Relaxed surfaces of Mo3Zn2O8 (P63mc)

Miller indices refer to the conventional cell with roughly a = 5.8 Å, c = 9.9 Å. A slab's termination, or an adsorbate's site, needn't be the most stable one. Unless it was free, the lattice is the bulk crystal's, which may come from another functional.

A (11-20) slab (18 Mo, 48 O and 12 Zn atoms), relaxed in r2SCAN+rVV10:
78
Lattice="9.8777 0 0 0 9.9587 0 0 0 23.4025" pbc="T T F"
O 1.909 4.204 7.22
O 6.848 5.755 7.22
O 8.619 2.647 7.262
O 3.68 7.312 7.262
Mo 7.498 3.957 7.705
Mo 2.559 6.002 7.705
O 6.094 3.144 8.661
O 1.155 6.814 8.661
Zn 9.375 1.552 8.756
Zn 4.436 8.406 8.756
O 3.728 0.246 8.902
O 8.718 4.913 8.867
O 3.779 5.046 8.867
O 8.667 9.713 8.902
O 1.379 1.864 8.985
Mo 2.27 3.653 9.013
Mo 7.209 6.305 9.013
O 6.318 8.095 8.985
Zn 5.035 1.607 9.067
Zn 0.096 8.352 9.067
O 3.598 2.634 10.087
Mo 7.313 4.119 10.111
Mo 2.374 5.84 10.111
O 8.536 7.325 10.087
O 6.283 0.726 10.245
O 1.006 4.315 10.227
O 5.944 5.644 10.227
O 1.345 9.232 10.245
Mo 2.497 0.782 10.392
O 8.524 2.456 10.352
O 3.585 7.503 10.352
Mo 7.436 9.176 10.392
O 3.922 0.1 11.701
Mo 7.466 1.34 11.701
O 1.457 1.812 11.701
Zn 0.095 3.234 11.701
O 6.275 3.17 11.701
Zn 4.382 3.483 11.701
O 8.388 4.791 11.701
O 3.449 5.167 11.701
Zn 9.32 6.475 11.701
Zn 5.034 6.725 11.701
O 1.336 6.789 11.701
O 6.396 8.147 11.701
Mo 2.527 8.618 11.701
O 8.861 9.859 11.701
Mo 2.497 0.782 13.01
Mo 7.436 9.176 13.01
O 8.524 2.456 13.051
O 3.585 7.503 13.051
O 6.283 0.726 13.157
O 1.006 4.315 13.175
O 5.944 5.644 13.175
O 1.345 9.232 13.157
O 3.598 2.634 13.315
Mo 7.313 4.119 13.292
Mo 2.374 5.84 13.292
O 8.536 7.325 13.315
Zn 5.035 1.607 14.335
Zn 0.096 8.352 14.335
O 1.379 1.864 14.417
Mo 2.27 3.653 14.389
Mo 7.209 6.305 14.389
O 6.318 8.095 14.417
O 3.728 0.246 14.501
O 8.718 4.913 14.536
O 3.779 5.046 14.536
O 8.667 9.713 14.501
Zn 9.375 1.552 14.646
Zn 4.436 8.406 14.646
O 6.094 3.144 14.741
O 1.155 6.814 14.741
Mo 7.498 3.957 15.698
Mo 2.559 6.002 15.698
O 8.619 2.647 16.14
O 3.68 7.312 16.14
O 1.909 4.204 16.182
O 6.848 5.755 16.182

A (11-20) slab with CO added as an adsorbate (1 C, 18 Mo, 49 O and 12 Zn atoms), relaxed in r2SCAN+rVV10 with the first 46 atoms held:
80
Lattice="9.8777 0 0 0 9.9587 0 0 0 23.4025" pbc="T T F"
O 8.619 2.647 6.012
O 1.909 4.204 5.97
O 6.848 5.755 5.97
O 3.68 7.312 6.012
Mo 7.498 3.957 6.455
Mo 2.559 6.002 6.455
O 6.094 3.144 7.411
O 1.155 6.814 7.411
Zn 9.375 1.552 7.506
Zn 4.436 8.406 7.506
O 8.718 4.913 7.617
O 3.779 5.046 7.617
O 3.728 0.246 7.652
O 1.379 1.864 7.735
O 6.318 8.095 7.735
O 8.667 9.713 7.652
Zn 5.035 1.607 7.817
Mo 2.27 3.653 7.763
Mo 7.209 6.305 7.763
Zn 0.096 8.352 7.817
O 3.598 2.634 8.837
O 8.536 7.325 8.837
Mo 7.313 4.119 8.861
Mo 2.374 5.84 8.861
O 6.283 0.726 8.995
O 1.006 4.315 8.977
O 5.944 5.644 8.977
O 1.345 9.232 8.995
Mo 2.497 0.782 9.142
O 8.524 2.456 9.102
O 3.585 7.503 9.102
Mo 7.436 9.176 9.142
O 3.922 0.1 10.451
Mo 7.466 1.34 10.451
O 1.457 1.812 10.451
Zn 0.095 3.234 10.451
O 6.275 3.17 10.451
Zn 4.382 3.483 10.451
O 8.388 4.791 10.451
O 3.449 5.167 10.451
Zn 9.32 6.475 10.451
Zn 5.034 6.725 10.451
O 1.336 6.789 10.451
O 6.396 8.147 10.451
Mo 2.527 8.618 10.451
O 8.861 9.859 10.451
Mo 2.502 0.783 11.76
O 8.526 2.455 11.801
O 3.581 7.499 11.81
Mo 7.434 9.176 11.759
O 6.284 0.727 11.907
O 1.026 4.314 11.915
O 5.947 5.645 11.924
O 1.345 9.239 11.903
Mo 7.314 4.118 12.041
O 3.607 2.635 12.068
Mo 2.378 5.845 12.061
O 8.525 7.325 12.054
Zn 5.037 1.602 13.091
Mo 2.286 3.652 13.147
Mo 7.211 6.305 13.138
Zn 0.091 8.355 13.066
O 1.39 1.861 13.168
O 6.323 8.095 13.169
O 3.733 0.236 13.25
O 8.721 4.913 13.283
O 3.764 5.065 13.281
O 8.668 9.715 13.253
Zn 9.384 1.554 13.393
O 1.125 6.787 13.39
Zn 4.439 8.391 13.398
O 6.098 3.14 13.493
Mo 7.501 3.957 14.446
Mo 2.49 6.004 14.515
O 8.629 2.652 14.889
O 1.917 4.127 14.931
O 6.864 5.756 14.938
O 3.704 7.265 14.864
C 1.237 6.669 16.186
O 0.595 6.858 17.096

A (11-20) slab (18 Mo, 48 O and 12 Zn atoms), relaxed in HSE06+D4 with the first 46 atoms held:
78
Lattice="9.8777 0 0 0 9.9587 0 0 0 23.4025" pbc="T T F"
O 8.619 2.647 6.012
O 1.909 4.204 5.97
O 6.848 5.755 5.97
O 3.68 7.312 6.012
Mo 7.498 3.957 6.455
Mo 2.559 6.002 6.455
O 6.094 3.144 7.411
O 1.155 6.814 7.411
Zn 9.375 1.552 7.506
Zn 4.436 8.406 7.506
O 8.718 4.913 7.617
O 3.779 5.046 7.617
O 3.728 0.246 7.652
O 1.379 1.864 7.735
O 6.318 8.095 7.735
O 8.667 9.713 7.652
Zn 5.035 1.607 7.817
Mo 2.27 3.653 7.763
Mo 7.209 6.305 7.763
Zn 0.096 8.352 7.817
O 3.598 2.634 8.837
O 8.536 7.325 8.837
Mo 7.313 4.119 8.861
Mo 2.374 5.84 8.861
O 6.283 0.726 8.995
O 1.006 4.315 8.977
O 5.944 5.644 8.977
O 1.345 9.232 8.995
Mo 2.497 0.782 9.142
O 8.524 2.456 9.102
O 3.585 7.503 9.102
Mo 7.436 9.176 9.142
O 3.922 0.1 10.451
Mo 7.466 1.34 10.451
O 1.457 1.812 10.451
Zn 0.095 3.234 10.451
O 6.275 3.17 10.451
Zn 4.382 3.483 10.451
O 8.388 4.791 10.451
O 3.449 5.167 10.451
Zn 9.32 6.475 10.451
Zn 5.034 6.725 10.451
O 1.336 6.789 10.451
O 6.396 8.147 10.451
Mo 2.527 8.618 10.451
O 8.861 9.859 10.451
Mo 2.499 0.787 11.729
Mo 7.437 9.172 11.729
O 8.505 2.457 11.787
O 3.566 7.502 11.787
O 6.307 0.72 11.888
O 1.023 4.329 11.912
O 5.962 5.629 11.912
O 1.368 9.239 11.888
Mo 7.315 4.124 12.023
Mo 2.376 5.835 12.023
O 3.589 2.631 12.056
O 8.528 7.328 12.056
Zn 5.045 1.608 13.061
O 1.386 1.879 13.132
Mo 2.273 3.664 13.109
Mo 7.212 6.295 13.109
O 6.325 8.08 13.132
Zn 0.106 8.351 13.061
O 3.73 0.249 13.216
O 8.706 4.914 13.245
O 3.767 5.044 13.245
O 8.669 9.709 13.216
Zn 9.38 1.552 13.385
Zn 4.441 8.407 13.385
O 6.119 3.154 13.451
O 1.18 6.805 13.451
Mo 7.501 3.974 14.413
Mo 2.562 5.984 14.413
O 8.609 2.679 14.873
O 1.906 4.207 14.894
O 6.845 5.751 14.894
O 3.67 7.279 14.873

A (11-20) slab with CO added as an adsorbate (1 C, 18 Mo, 49 O and 12 Zn atoms), relaxed in HSE06+D4 with the first 46 atoms held:
80
Lattice="9.8777 0 0 0 9.9587 0 0 0 23.4025" pbc="T T F"
O 8.619 2.647 6.012
O 1.909 4.204 5.97
O 6.848 5.755 5.97
O 3.68 7.312 6.012
Mo 7.498 3.957 6.455
Mo 2.559 6.002 6.455
O 6.094 3.144 7.411
O 1.155 6.814 7.411
Zn 9.375 1.552 7.506
Zn 4.436 8.406 7.506
O 8.718 4.913 7.617
O 3.779 5.046 7.617
O 3.728 0.246 7.652
O 1.379 1.864 7.735
O 6.318 8.095 7.735
O 8.667 9.713 7.652
Zn 5.035 1.607 7.817
Mo 2.27 3.653 7.763
Mo 7.209 6.305 7.763
Zn 0.096 8.352 7.817
O 3.598 2.634 8.837
O 8.536 7.325 8.837
Mo 7.313 4.119 8.861
Mo 2.374 5.84 8.861
O 6.283 0.726 8.995
O 1.006 4.315 8.977
O 5.944 5.644 8.977
O 1.345 9.232 8.995
Mo 2.497 0.782 9.142
O 8.524 2.456 9.102
O 3.585 7.503 9.102
Mo 7.436 9.176 9.142
O 3.922 0.1 10.451
Mo 7.466 1.34 10.451
O 1.457 1.812 10.451
Zn 0.095 3.234 10.451
O 6.275 3.17 10.451
Zn 4.382 3.483 10.451
O 8.388 4.791 10.451
O 3.449 5.167 10.451
Zn 9.32 6.475 10.451
Zn 5.034 6.725 10.451
O 1.336 6.789 10.451
O 6.396 8.147 10.451
Mo 2.527 8.618 10.451
O 8.861 9.859 10.451
Mo 2.502 0.787 11.73
Mo 7.435 9.173 11.728
O 8.507 2.455 11.787
O 3.562 7.499 11.794
O 6.306 0.721 11.888
O 1.04 4.328 11.905
O 5.965 5.628 11.911
O 1.368 9.244 11.885
Mo 7.317 4.122 12.022
Mo 2.38 5.842 12.042
O 8.517 7.325 12.047
O 3.597 2.633 12.06
Zn 0.102 8.349 13.038
Zn 5.044 1.604 13.065
O 1.396 1.876 13.135
Mo 2.285 3.665 13.116
Mo 7.214 6.292 13.109
O 6.33 8.078 13.136
O 3.734 0.239 13.217
O 8.71 4.912 13.243
O 3.757 5.063 13.238
O 8.673 9.71 13.217
Zn 9.391 1.554 13.383
O 1.147 6.776 13.369
Zn 4.443 8.389 13.389
O 6.123 3.15 13.452
Mo 7.504 3.972 14.411
Mo 2.503 5.979 14.471
O 3.697 7.233 14.849
O 8.618 2.683 14.876
O 1.912 4.139 14.895
O 6.866 5.75 14.903
C 1.254 6.708 16.171
O 0.641 6.97 17.071
